Relaxed structures from a DFT study of Cu substituting for Ni at the Σ7 (321)[-111] symmetric tilt grain boundary in CsCl-type NiAl

They can include metastable forms and reference structures, such as a clean host or a free molecule. Learned potentials proposed many of the starting structures, and made any amorphous part.

A periodic cell (Al102CuNi101), relaxed in r2SCAN with the first 30 atoms held:
204
Lattice="8.267 -6.1864 0 6.6136 6.1864 0 0 0 26.4882" pbc="T T T"
Ni 4.889 -1.065 0.619
Ni 9.85 -1.065 0.619
Al 2.415 -1.02 0.623
Al 7.375 -1.02 0.623
Al 12.336 -1.02 0.623
Ni 6.543 5.121 0.619
Al 7.396 -4.945 1.087
Al 4.09 1.241 1.087
Al 9.05 1.241 1.087
Ni 1.607 1.285 1.193
Ni 6.567 1.285 1.193
Ni 11.527 1.285 1.193
Al 2.444 1.019 24.663
Al 7.404 1.019 24.663
Al 12.364 1.019 24.663
Ni 3.351 -1.249 24.97
Al 5.839 -1.201 24.968
Ni 8.311 -1.249 24.97
Al 10.8 -1.201 24.968
Ni 13.272 -1.249 24.97
Al 7.493 4.985 24.968
Ni 8.145 -5.233 25.117
Ni 4.839 0.953 25.117
Ni 9.799 0.953 25.117
Ni 6.596 -3.211 26.038
Al 9.125 -3.242 26.006
Al 5.818 2.944 26.006
Al 10.779 2.944 26.006
Ni 3.29 2.975 26.038
Ni 8.25 2.975 26.038
Ni 6.432 -2.783 2.071
Ni 11.392 -2.783 2.071
Al 3.995 -2.746 2.136
Al 8.956 -2.745 2.139
Al 5.648 3.44 2.136
Ni 8.084 3.403 2.068
Al 0.767 -0.504 2.796
Ni 3.263 -0.471 2.775
Al 5.727 -0.504 2.797
Ni 8.223 -0.472 2.775
Al 10.687 -0.505 2.798
Ni 13.183 -0.473 2.777
Ni 8.143 -4.516 3.527
Ni 4.837 1.672 3.528
Ni 9.798 1.671 3.526
Al 2.369 1.671 3.557
Al 7.329 1.67 3.554
Al 12.29 1.669 3.557
Al 7.343 -2.291 4.32
Al 12.304 -2.291 4.32
Al 8.997 3.895 4.315
Ni 4.877 -2.297 4.359
Ni 9.838 -2.298 4.365
Ni 6.535 3.887 4.356
Ni 1.573 -0.088 5.069
Al 4.05 -0.083 5.09
Ni 6.532 -0.084 5.073
Al 9.009 -0.085 5.088
Ni 11.494 -0.088 5.075
Al 13.971 -0.085 5.091
Ni 6.523 -4.065 5.861
Al 8.999 -4.078 5.855
Ni 3.219 2.126 5.861
Al 5.694 2.114 5.861
Ni 8.176 2.125 5.855
Al 10.655 2.111 5.856
Ni 3.244 -1.873 6.604
Al 5.717 -1.852 6.628
Ni 8.209 -1.87 6.613
Al 10.68 -1.849 6.644
Ni 4.895 4.32 6.61
Al 7.368 4.333 6.633
Al 2.367 0.349 7.341
Al 7.328 0.355 7.348
Ni 8.139 -5.848 7.399
Ni 4.835 0.342 7.397
Ni 9.79 0.346 7.385
Al 12.285 0.35 7.351
Al 4.048 2.563 8.146
Al 9.004 2.56 8.145
Ni 4.875 -3.587 8.182
Al 7.355 -3.629 8.151
Ni 9.83 -3.599 8.169
Ni 6.526 2.602 8.19
Ni 6.606 -1.431 8.895
Ni 8.26 4.76 8.909
Al 4.087 -1.401 8.961
Al 9.056 -1.396 8.969
Ni 11.563 -1.421 8.952
Al 5.741 4.793 8.97
Al 8.964 -5.455 9.632
Al 5.659 0.725 9.63
Ni 3.121 0.765 9.591
Ni 8.082 0.771 9.606
Al 10.613 0.751 9.609
Ni 13.037 0.781 9.599
Ni 8.235 -3.139 10.42
Al 10.715 -3.123 10.442
Ni 4.928 3.023 10.41
Ni 9.875 3.029 10.413
Al 5.736 -3.061 10.486
Al 7.396 3.128 10.485
Al 2.511 -1.019 11.418
Al 7.433 -1.014 11.386
Al 12.45 -1.024 11.431
Ni 10.008 -0.999 11.531
Al 7.378 -4.973 11.719
Al 4.077 1.197 11.721
Al 9.034 1.192 11.731
Ni 11.506 1.227 11.72
Ni 1.597 1.25 11.731
Ni 6.563 1.252 11.726
Ni 5.065 -0.952 11.916
Ni 6.727 5.24 11.882
Al 9.064 -2.9 12.744
Al 4.096 -2.951 12.759
Ni 6.636 -2.958 12.795
Ni 11.569 -2.97 12.76
Al 5.743 3.242 12.761
Ni 8.276 3.213 12.794
Ni 8.326 -5.115 13.854
Al 2.54 1.034 13.863
Al 7.49 1.033 13.873
Ni 5.026 1.064 13.865
Ni 9.974 1.096 13.873
Al 12.458 1.053 13.866
Al 10.778 -1.197 14.214
Al 5.824 -1.238 14.343
Al 7.471 4.958 14.324
Ni 3.346 -1.273 14.432
Ni 13.25 -1.271 14.419
Ni 8.309 -1.269 14.479
Ni 6.781 -3.397 15.328
Ni 3.473 2.81 15.298
Ni 8.434 2.816 15.316
Al 9.209 -3.443 15.358
Al 5.913 2.756 15.38
Al 10.875 2.763 15.388
Ni 1.689 0.487 16.014
Al 4.182 0.52 16.039
Ni 6.644 0.482 16.031
Ni 11.606 0.478 16.011
Al 14.105 0.512 16.035
Al 9.128 0.557 16.042
Cu 10.063 -1.633 16.733
Al 2.585 -1.652 16.803
Ni 5.063 -1.659 16.783
Al 7.518 -1.662 16.815
Al 12.544 -1.661 16.798
Ni 6.743 4.528 16.765
Al 5.873 -3.888 17.57
Ni 8.335 -3.887 17.605
Al 2.574 2.285 17.564
Ni 5.034 2.306 17.606
Al 7.526 2.307 17.568
Ni 9.992 2.315 17.613
Al 0.905 0.092 18.336
Ni 3.384 0.091 18.32
Al 5.861 0.094 18.344
Ni 8.336 0.099 18.324
Ni 13.306 0.093 18.317
Al 10.834 0.115 18.354
Al 4.221 -2.101 19.113
Ni 6.697 -2.114 19.111
Al 9.175 -2.107 19.124
Ni 11.664 -2.111 19.108
Al 5.878 4.083 19.106
Ni 8.353 4.073 19.107
Ni 9.977 -4.308 19.849
Al 7.506 -4.328 19.884
Al 4.198 1.86 19.882
Ni 6.672 1.877 19.857
Al 9.159 1.862 19.887
Ni 11.634 1.888 19.865
Al 2.589 -0.344 20.595
Al 7.548 -0.346 20.598
Ni 10.043 -0.337 20.644
Al 12.512 -0.345 20.595
Ni 6.738 5.85 20.645
Ni 5.083 -0.336 20.65
Al 5.87 -2.552 21.4
Ni 8.349 -2.594 21.448
Al 10.83 -2.556 21.394
Ni 5.046 3.593 21.436
Al 7.524 3.633 21.394
Ni 10.004 3.596 21.442
Ni 6.613 -4.754 22.161
Al 9.136 -4.787 22.212
Ni 3.307 1.432 22.157
Al 5.828 1.399 22.216
Ni 8.269 1.431 22.158
Al 10.788 1.399 22.216
Ni 1.837 -0.777 22.845
Ni 6.798 -0.775 22.848
Ni 11.757 -0.778 22.843
Al 4.259 -0.72 22.882
Al 9.22 -0.723 22.88
Al 5.913 5.465 22.879
Al 7.481 -3.128 23.733
Ni 4.995 -3.027 23.661
Ni 9.956 -3.027 23.659
Al 4.173 3.059 23.73
Al 9.133 3.06 23.731
Ni 6.647 3.162 23.655

A periodic cell (Al102CuNi101), relaxed in r2SCAN with the first 30 atoms held:
204
Lattice="8.267 -6.1864 0 6.6136 6.1864 0 0 0 26.4882" pbc="T T T"
Ni 4.889 -1.065 0.619
Ni 9.85 -1.065 0.619
Al 2.415 -1.02 0.623
Al 7.375 -1.02 0.623
Al 12.336 -1.02 0.623
Ni 6.543 5.121 0.619
Al 7.396 -4.945 1.087
Al 4.09 1.241 1.087
Al 9.05 1.241 1.087
Ni 1.607 1.285 1.193
Ni 6.567 1.285 1.193
Ni 11.527 1.285 1.193
Al 2.444 1.019 24.663
Al 7.404 1.019 24.663
Al 12.364 1.019 24.663
Ni 3.351 -1.249 24.97
Al 5.839 -1.201 24.968
Ni 8.311 -1.249 24.97
Al 10.8 -1.201 24.968
Ni 13.272 -1.249 24.97
Al 7.493 4.985 24.968
Ni 8.145 -5.233 25.117
Ni 4.839 0.953 25.117
Ni 9.799 0.953 25.117
Ni 6.596 -3.211 26.038
Al 9.125 -3.242 26.006
Al 5.818 2.944 26.006
Al 10.779 2.944 26.006
Ni 3.29 2.975 26.038
Ni 8.25 2.975 26.038
Ni 6.429 -2.783 2.069
Ni 11.39 -2.783 2.069
Al 3.993 -2.745 2.137
Al 8.953 -2.745 2.137
Al 5.647 3.441 2.137
Ni 8.083 3.404 2.069
Al 0.765 -0.503 2.797
Ni 3.261 -0.47 2.775
Al 5.725 -0.503 2.796
Ni 8.22 -0.47 2.775
Al 10.685 -0.504 2.796
Ni 13.181 -0.471 2.774
Ni 8.142 -4.514 3.527
Ni 4.833 1.672 3.528
Ni 9.794 1.672 3.526
Al 2.366 1.672 3.557
Al 7.326 1.671 3.555
Al 12.286 1.671 3.555
Al 7.339 -2.289 4.317
Al 12.298 -2.29 4.318
Al 8.992 3.898 4.317
Ni 4.873 -2.297 4.36
Ni 9.832 -2.295 4.36
Ni 6.527 3.889 4.361
Ni 1.567 -0.083 5.075
Al 4.045 -0.082 5.09
Ni 6.526 -0.082 5.073
Al 9.005 -0.082 5.09
Ni 11.486 -0.084 5.069
Al 13.964 -0.084 5.085
Ni 6.52 -4.062 5.857
Al 8.998 -4.073 5.86
Ni 3.215 2.123 5.862
Al 5.69 2.114 5.859
Ni 8.173 2.126 5.856
Al 10.649 2.113 5.857
Ni 3.24 -1.868 6.606
Al 5.712 -1.853 6.63
Ni 8.199 -1.868 6.609
Al 10.672 -1.851 6.633
Ni 4.893 4.317 6.607
Al 7.366 4.336 6.636
Al 7.325 0.357 7.344
Al 12.28 0.356 7.341
Ni 8.127 -5.847 7.379
Ni 4.84 0.339 7.391
Ni 9.789 0.343 7.395
Al 2.365 0.355 7.352
Al 7.349 -3.621 8.145
Al 4.042 2.556 8.148
Al 9.001 2.563 8.139
Ni 4.869 -3.588 8.187
Ni 9.833 -3.583 8.194
Ni 6.521 2.6 8.189
Ni 6.597 -1.42 8.901
Ni 11.569 -1.42 8.902
Ni 8.255 4.765 8.921
Al 4.079 -1.394 8.96
Al 9.038 -1.394 8.964
Al 5.735 4.791 8.965
Al 8.94 -5.447 9.595
Al 5.652 0.729 9.632
Al 10.612 0.723 9.628
Ni 3.103 0.785 9.617
Ni 8.076 0.788 9.594
Ni 13.033 0.787 9.59
Ni 8.225 -3.163 10.422
Ni 4.906 3.023 10.412
Ni 9.873 3 10.395
Al 5.73 -3.05 10.485
Al 10.699 -3.034 10.478
Al 7.385 3.128 10.483
Al 2.542 -1.064 11.394
Al 7.457 -1.014 11.397
Al 12.428 -1.02 11.412
Al 7.343 -4.988 11.723
Cu 1.573 1.215 11.748
Al 4.098 1.201 11.734
Al 9.031 1.194 11.727
Ni 11.512 1.245 11.724
Ni 6.568 1.257 11.729
Ni 10.034 -0.957 11.883
Ni 5.079 -0.946 11.936
Ni 6.741 5.238 11.885
Al 4.091 -2.952 12.763
Ni 6.616 -2.97 12.793
Ni 11.574 -2.973 12.794
Al 9.03 -2.909 12.783
Al 5.742 3.248 12.766
Ni 8.27 3.214 12.793
Ni 8.339 -5.12 13.865
Al 2.566 1.046 13.915
Al 7.502 1.027 13.872
Al 12.457 1.034 13.871
Ni 5.032 1.071 13.878
Ni 9.986 1.068 13.871
Al 10.795 -1.236 14.338
Al 7.491 4.951 14.339
Ni 3.356 -1.274 14.432
Ni 13.286 -1.264 14.446
Al 5.835 -1.241 14.35
Ni 8.318 -1.266 14.474
Ni 6.801 -3.398 15.324
Ni 3.505 2.801 15.327
Ni 8.454 2.788 15.321
Al 9.238 -3.434 15.389
Al 5.934 2.757 15.387
Al 10.887 2.755 15.388
Ni 1.696 0.474 16.035
Ni 6.663 0.479 16.028
Ni 11.624 0.481 16.025
Al 4.2 0.51 16.057
Al 9.159 0.514 16.053
Al 14.117 0.512 16.05
Al 2.595 -1.664 16.805
Ni 5.086 -1.667 16.785
Al 7.554 -1.664 16.814
Ni 10.049 -1.664 16.779
Al 12.517 -1.659 16.809
Ni 6.742 4.522 16.781
Al 5.885 -3.889 17.571
Ni 8.351 -3.885 17.611
Al 2.58 2.298 17.57
Ni 5.048 2.307 17.611
Al 7.54 2.298 17.57
Ni 10.006 2.306 17.613
Al 0.91 0.089 18.345
Ni 3.388 0.09 18.325
Al 5.872 0.09 18.344
Ni 8.35 0.092 18.325
Al 10.831 0.09 18.342
Ni 13.308 0.093 18.325
Al 4.225 -2.105 19.112
Ni 6.702 -2.118 19.11
Al 9.186 -2.105 19.11
Ni 11.66 -2.116 19.108
Al 5.879 4.082 19.111
Ni 8.354 4.069 19.109
Al 7.509 -4.329 19.886
Ni 9.98 -4.311 19.858
Al 4.202 1.858 19.885
Ni 6.673 1.877 19.858
Al 9.162 1.858 19.886
Ni 11.633 1.876 19.858
Al 2.591 -0.348 20.597
Ni 5.085 -0.338 20.649
Al 7.552 -0.348 20.597
Ni 10.045 -0.338 20.649
Al 12.511 -0.348 20.597
Ni 6.738 5.848 20.65
Al 5.871 -2.556 21.397
Ni 8.352 -2.593 21.439
Al 10.831 -2.556 21.395
Ni 5.046 3.593 21.44
Al 7.525 3.63 21.396
Ni 10.006 3.592 21.44
Ni 6.616 -4.757 22.161
Al 9.136 -4.788 22.216
Ni 3.309 1.43 22.16
Al 5.829 1.398 22.216
Ni 8.269 1.43 22.16
Al 10.79 1.398 22.216
Ni 1.839 -0.779 22.846
Ni 6.799 -0.779 22.846
Ni 11.759 -0.779 22.846
Al 4.261 -0.724 22.88
Al 9.221 -0.724 22.88
Al 5.914 5.462 22.88
Al 7.482 -3.127 23.731
Ni 4.997 -3.028 23.66
Ni 9.957 -3.027 23.659
Al 4.175 3.059 23.731
Al 9.135 3.059 23.731
Ni 6.65 3.158 23.66

A periodic cell (Al102CuNi101), relaxed in r2SCAN with the first 30 atoms held:
204
Lattice="8.267 -6.1864 0 6.6136 6.1864 0 0 0 26.4882" pbc="T T T"
Ni 4.889 -1.065 0.619
Ni 9.85 -1.065 0.619
Al 2.415 -1.02 0.623
Al 7.375 -1.02 0.623
Al 12.336 -1.02 0.623
Ni 6.543 5.121 0.619
Al 7.396 -4.945 1.087
Al 4.09 1.241 1.087
Al 9.05 1.241 1.087
Ni 1.607 1.285 1.193
Ni 6.567 1.285 1.193
Ni 11.527 1.285 1.193
Al 2.444 1.019 24.663
Al 7.404 1.019 24.663
Al 12.364 1.019 24.663
Ni 3.351 -1.249 24.97
Al 5.839 -1.201 24.968
Ni 8.311 -1.249 24.97
Al 10.8 -1.201 24.968
Ni 13.272 -1.249 24.97
Al 7.493 4.985 24.968
Ni 8.145 -5.233 25.117
Ni 4.839 0.953 25.117
Ni 9.799 0.953 25.117
Ni 6.596 -3.211 26.038
Al 9.125 -3.242 26.006
Al 5.818 2.944 26.006
Al 10.779 2.944 26.006
Ni 3.29 2.975 26.038
Ni 8.25 2.975 26.038
Ni 6.431 -2.783 2.069
Ni 11.391 -2.783 2.069
Al 3.995 -2.745 2.137
Al 8.955 -2.745 2.136
Al 5.649 3.441 2.136
Ni 8.085 3.404 2.07
Al 0.767 -0.504 2.796
Ni 3.263 -0.471 2.774
Al 5.727 -0.504 2.796
Ni 8.223 -0.471 2.775
Al 10.687 -0.504 2.796
Ni 13.184 -0.471 2.774
Ni 8.144 -4.515 3.526
Ni 4.837 1.671 3.526
Ni 9.797 1.671 3.527
Al 2.369 1.67 3.554
Al 7.33 1.671 3.555
Al 12.289 1.671 3.555
Al 7.342 -2.29 4.316
Al 12.303 -2.29 4.315
Al 8.996 3.896 4.318
Ni 4.876 -2.297 4.361
Ni 9.837 -2.297 4.358
Ni 6.53 3.89 4.359
Ni 1.573 -0.083 5.07
Al 4.05 -0.084 5.088
Ni 6.533 -0.085 5.07
Al 9.011 -0.083 5.09
Ni 11.493 -0.084 5.069
Al 13.971 -0.083 5.09
Ni 6.525 -4.062 5.857
Al 9.002 -4.074 5.858
Ni 3.217 2.124 5.853
Al 5.695 2.111 5.856
Ni 8.178 2.124 5.859
Al 10.655 2.111 5.858
Ni 3.246 -1.87 6.609
Al 5.718 -1.851 6.633
Ni 8.205 -1.869 6.604
Al 10.677 -1.852 6.63
Ni 4.897 4.316 6.603
Al 7.371 4.335 6.63
Al 2.369 0.355 7.344
Al 7.328 0.353 7.343
Al 12.289 0.353 7.342
Ni 8.144 -5.843 7.397
Ni 4.835 0.341 7.392
Ni 9.794 0.341 7.398
Al 7.357 -3.624 8.142
Al 4.046 2.559 8.138
Al 9.01 2.56 8.146
Ni 4.876 -3.588 8.184
Ni 9.834 -3.588 8.187
Ni 6.529 2.598 8.185
Ni 6.611 -1.426 8.912
Ni 11.57 -1.428 8.903
Ni 8.264 4.76 8.901
Al 4.09 -1.393 8.966
Al 9.049 -1.396 8.964
Al 5.741 4.79 8.954
Al 8.965 -5.461 9.632
Al 5.656 0.729 9.622
Al 10.62 0.731 9.629
Ni 3.119 0.785 9.597
Ni 8.082 0.782 9.591
Ni 13.043 0.788 9.589
Ni 8.224 -3.167 10.409
Ni 4.914 3.018 10.397
Ni 9.88 3.036 10.412
Al 5.742 -3.062 10.477
Al 10.699 -3.054 10.486
Al 7.394 3.135 10.482
Al 2.498 -1.016 11.406
Al 7.487 -1.023 11.408
Al 12.437 -1.018 11.373
Al 7.381 -4.992 11.726
Al 4.072 1.2 11.723
Ni 6.573 1.229 11.709
Al 9.041 1.204 11.719
Ni 1.6 1.252 11.727
Ni 11.527 1.254 11.723
Ni 5.076 -0.957 11.842
Ni 10.055 -0.943 11.911
Ni 6.73 5.237 11.974
Al 5.767 3.197 12.728
Ni 6.631 -2.961 12.782
Ni 11.599 -2.957 12.797
Al 4.098 -2.933 12.76
Al 9.06 -2.94 12.761
Ni 8.283 3.211 12.799
Ni 8.329 -5.119 13.873
Al 2.541 1.039 13.87
Al 7.502 1.023 13.863
Ni 5.028 1.07 13.864
Ni 9.983 1.08 13.868
Al 12.443 1.099 13.871
Al 5.824 -1.237 14.323
Al 10.741 -1.236 14.347
Ni 3.366 -1.269 14.45
Ni 8.292 -1.286 14.444
Cu 13.257 -1.262 14.357
Al 7.521 4.945 14.357
Ni 6.793 -3.389 15.327
Ni 3.493 2.794 15.33
Ni 8.441 2.782 15.328
Al 9.228 -3.435 15.39
Al 5.932 2.731 15.394
Al 10.871 2.759 15.395
Ni 1.695 0.475 16.024
Al 4.193 0.511 16.047
Ni 6.659 0.466 16.02
Al 9.152 0.509 16.047
Ni 11.622 0.472 16.014
Al 14.118 0.533 16.065
Al 2.588 -1.664 16.809
Ni 5.084 -1.664 16.778
Al 7.551 -1.663 16.813
Ni 10.043 -1.666 16.781
Al 12.504 -1.666 16.833
Ni 6.733 4.522 16.779
Al 5.877 -3.887 17.571
Ni 8.349 -3.871 17.62
Al 2.573 2.297 17.573
Ni 5.036 2.307 17.61
Al 7.532 2.295 17.574
Ni 9.993 2.307 17.618
Al 0.908 0.091 18.343
Ni 3.384 0.093 18.318
Al 5.867 0.091 18.34
Ni 8.347 0.092 18.323
Al 10.828 0.091 18.34
Ni 13.305 0.093 18.319
Al 4.223 -2.103 19.11
Ni 6.697 -2.115 19.11
Al 9.182 -2.102 19.115
Ni 11.654 -2.119 19.124
Al 5.875 4.081 19.114
Ni 8.354 4.069 19.111
Al 7.505 -4.329 19.887
Ni 9.976 -4.309 19.862
Al 4.199 1.856 19.886
Ni 6.669 1.874 19.858
Al 9.158 1.856 19.888
Ni 11.63 1.875 19.856
Al 2.59 -0.347 20.596
Ni 5.084 -0.339 20.648
Al 7.549 -0.348 20.597
Al 12.511 -0.346 20.597
Ni 6.738 5.848 20.648
Ni 10.045 -0.339 20.65
Al 5.868 -2.557 21.396
Ni 8.349 -2.594 21.443
Al 10.828 -2.557 21.402
Ni 5.042 3.593 21.441
Al 7.521 3.63 21.397
Ni 10.002 3.594 21.437
Ni 6.613 -4.756 22.162
Al 9.134 -4.789 22.217
Ni 3.307 1.429 22.161
Al 5.827 1.397 22.216
Ni 8.267 1.43 22.161
Al 10.788 1.399 22.215
Ni 1.837 -0.778 22.846
Ni 6.798 -0.779 22.846
Ni 11.758 -0.777 22.846
Al 4.259 -0.725 22.88
Al 9.22 -0.723 22.881
Al 5.913 5.462 22.88
Al 7.48 -3.127 23.732
Ni 4.995 -3.028 23.66
Ni 9.955 -3.029 23.662
Al 4.174 3.059 23.732
Al 9.134 3.06 23.731
Ni 6.649 3.159 23.66

A slab (Al102CuNi101), relaxed in r2SCAN with the first 30 atoms held:
204
Lattice="8.267 -6.1864 0 6.6136 6.1864 0 0 0 38.38" pbc="T T F"
Al 2.469 1.008 17.353
Al 7.429 1.008 17.353
Al 12.389 1.008 17.353
Ni 3.372 -1.266 17.664
Ni 8.333 -1.266 17.664
Ni 13.293 -1.266 17.664
Al 5.861 -1.213 17.665
Al 10.822 -1.213 17.665
Al 7.515 4.973 17.665
Ni 8.164 -5.253 17.869
Ni 4.858 0.933 17.869
Ni 9.818 0.933 17.869
Al 9.157 -3.253 18.703
Ni 6.627 -3.219 18.742
Al 5.85 2.933 18.703
Al 10.81 2.933 18.703
Ni 3.32 2.967 18.742
Ni 8.281 2.967 18.742
Ni 4.914 -1.077 19.807
Ni 9.875 -1.077 19.807
Al 2.439 -1.022 19.806
Al 7.399 -1.022 19.806
Al 12.36 -1.022 19.806
Ni 6.568 5.109 19.807
Al 7.417 -4.951 20.29
Al 4.11 1.235 20.29
Al 9.071 1.235 20.29
Ni 1.628 1.28 20.394
Ni 6.588 1.28 20.394
Ni 11.548 1.28 20.394
Al 2.467 0.943 6.488
Cu 4.939 0.893 6.518
Al 7.542 0.939 6.483
Al 12.46 0.939 6.487
Ni 8.267 -5.307 6.647
Ni 9.959 0.879 6.653
Al 5.913 -1.275 7.118
Al 10.85 -1.266 7.118
Al 7.54 4.925 7.115
Ni 3.42 -1.156 7.299
Ni 8.368 -1.177 7.317
Ni 13.324 -1.183 7.314
Al 9.184 -3.423 7.825
Al 5.895 2.767 7.831
Al 10.84 2.77 7.821
Ni 6.74 -3.425 7.942
Ni 3.442 2.757 7.922
Ni 8.388 2.764 7.936
Ni 1.725 0.55 8.785
Al 4.205 0.542 8.793
Ni 6.678 0.549 8.785
Al 9.169 0.54 8.796
Al 14.131 0.537 8.796
Ni 11.641 0.551 8.778
Ni 5.066 -1.694 9.447
Al 2.576 -1.678 9.479
Al 7.535 -1.677 9.492
Ni 10.017 -1.707 9.466
Al 12.491 -1.682 9.485
Ni 6.717 4.481 9.469
Al 5.895 -3.876 10.234
Al 2.591 2.306 10.233
Ni 5.088 2.303 10.245
Al 7.553 2.304 10.237
Ni 8.391 -3.88 10.26
Ni 10.045 2.309 10.256
Al 0.907 0.08 11.035
Ni 3.383 0.079 11.038
Al 5.869 0.08 11.033
Ni 8.353 0.079 11.046
Al 10.83 0.08 11.031
Ni 13.303 0.08 11.031
Al 4.23 -2.114 11.794
Ni 6.705 -2.128 11.773
Al 9.189 -2.118 11.802
Ni 11.664 -2.13 11.768
Al 5.881 4.07 11.797
Ni 8.359 4.058 11.771
Ni 10 -4.317 12.546
Ni 6.694 1.87 12.543
Ni 11.653 1.872 12.542
Al 7.526 -4.33 12.554
Al 4.221 1.857 12.55
Al 9.182 1.86 12.556
Al 2.591 -0.361 13.292
Al 7.55 -0.361 13.294
Al 12.511 -0.361 13.289
Ni 5.078 -0.337 13.333
Ni 10.035 -0.335 13.331
Ni 6.731 5.849 13.336
Al 5.885 -2.558 14.078
Ni 8.365 -2.604 14.13
Al 10.845 -2.557 14.077
Ni 5.058 3.585 14.126
Al 7.538 3.629 14.077
Ni 10.018 3.586 14.128
Ni 6.634 -4.761 14.833
Ni 3.328 1.427 14.833
Ni 8.287 1.427 14.836
Al 9.156 -4.797 14.898
Al 5.849 1.391 14.896
Al 10.81 1.391 14.895
Ni 1.854 -0.791 15.54
Ni 6.814 -0.791 15.54
Ni 11.773 -0.79 15.538
Al 4.277 -0.729 15.575
Al 9.237 -0.73 15.574
Al 5.929 5.456 15.575
Ni 5.027 -3.038 16.346
Ni 9.987 -3.038 16.346
Ni 6.68 3.148 16.346
Al 7.508 -3.15 16.429
Al 4.201 3.037 16.428
Al 9.162 3.037 16.428
Al 4.008 -2.751 21.327
Ni 6.446 -2.78 21.26
Al 8.968 -2.751 21.327
Ni 11.406 -2.78 21.26
Al 5.662 3.436 21.327
Ni 8.099 3.406 21.26
Al 0.785 -0.502 21.992
Ni 3.281 -0.479 21.967
Al 5.745 -0.502 21.992
Ni 8.241 -0.479 21.967
Al 10.705 -0.502 21.992
Ni 13.201 -0.479 21.967
Ni 8.153 -4.515 22.727
Ni 4.846 1.671 22.727
Ni 9.806 1.671 22.727
Al 2.381 1.668 22.752
Al 7.342 1.668 22.752
Al 12.302 1.668 22.752
Ni 4.891 -2.286 23.544
Al 7.353 -2.288 23.515
Ni 9.851 -2.286 23.543
Al 12.314 -2.288 23.515
Ni 6.544 3.9 23.543
Al 9.007 3.899 23.516
Ni 1.589 -0.087 24.286
Al 4.06 -0.08 24.293
Ni 6.549 -0.087 24.286
Al 9.021 -0.08 24.293
Ni 11.51 -0.087 24.286
Al 13.981 -0.08 24.293
Al 9 -4.068 25.035
Al 5.693 2.118 25.035
Al 10.653 2.118 25.035
Ni 6.523 -4.063 25.052
Ni 3.216 2.123 25.052
Ni 8.176 2.123 25.052
Ni 3.231 -1.849 25.814
Al 5.711 -1.846 25.832
Ni 8.191 -1.849 25.814
Al 10.671 -1.846 25.832
Ni 4.884 4.337 25.814
Al 7.365 4.34 25.832
Ni 8.176 -5.825 26.602
Al 2.395 0.36 26.588
Ni 4.869 0.362 26.602
Al 7.356 0.36 26.588
Ni 9.829 0.362 26.602
Al 12.316 0.36 26.588
Ni 4.845 -3.622 27.324
Al 7.336 -3.621 27.339
Ni 9.805 -3.622 27.324
Al 4.029 2.565 27.339
Ni 6.499 2.565 27.324
Al 8.989 2.565 27.339
Al 4.061 -1.401 28.136
Ni 6.553 -1.397 28.135
Al 9.021 -1.401 28.136
Ni 11.513 -1.397 28.135
Al 5.714 4.785 28.136
Ni 8.207 4.789 28.135
Al 9.004 -5.382 28.884
Ni 3.228 0.773 28.905
Al 5.697 0.805 28.884
Ni 8.188 0.773 28.905
Al 10.657 0.805 28.884
Ni 13.148 0.773 28.905
Al 5.677 -3.171 29.576
Ni 8.15 -3.157 29.598
Al 10.637 -3.171 29.576
Ni 4.843 3.03 29.598
Al 7.33 3.016 29.576
Ni 9.803 3.03 29.598
Ni 4.909 -0.939 30.438
Ni 9.869 -0.939 30.438
Ni 6.562 5.247 30.438
Al 2.398 -0.943 30.556
Al 7.359 -0.943 30.556
Al 12.319 -0.943 30.556
Ni 1.572 1.298 31.058
Ni 6.532 1.298 31.058
Ni 11.492 1.298 31.058
Al 7.364 -4.97 31.259
Al 4.058 1.216 31.259
Al 9.018 1.216 31.259
Ni 6.455 -2.831 31.722
Ni 11.415 -2.831 31.722
Ni 8.108 3.356 31.722
Al 4.021 -2.768 31.887
Al 8.981 -2.767 31.887
Al 5.674 3.419 31.887
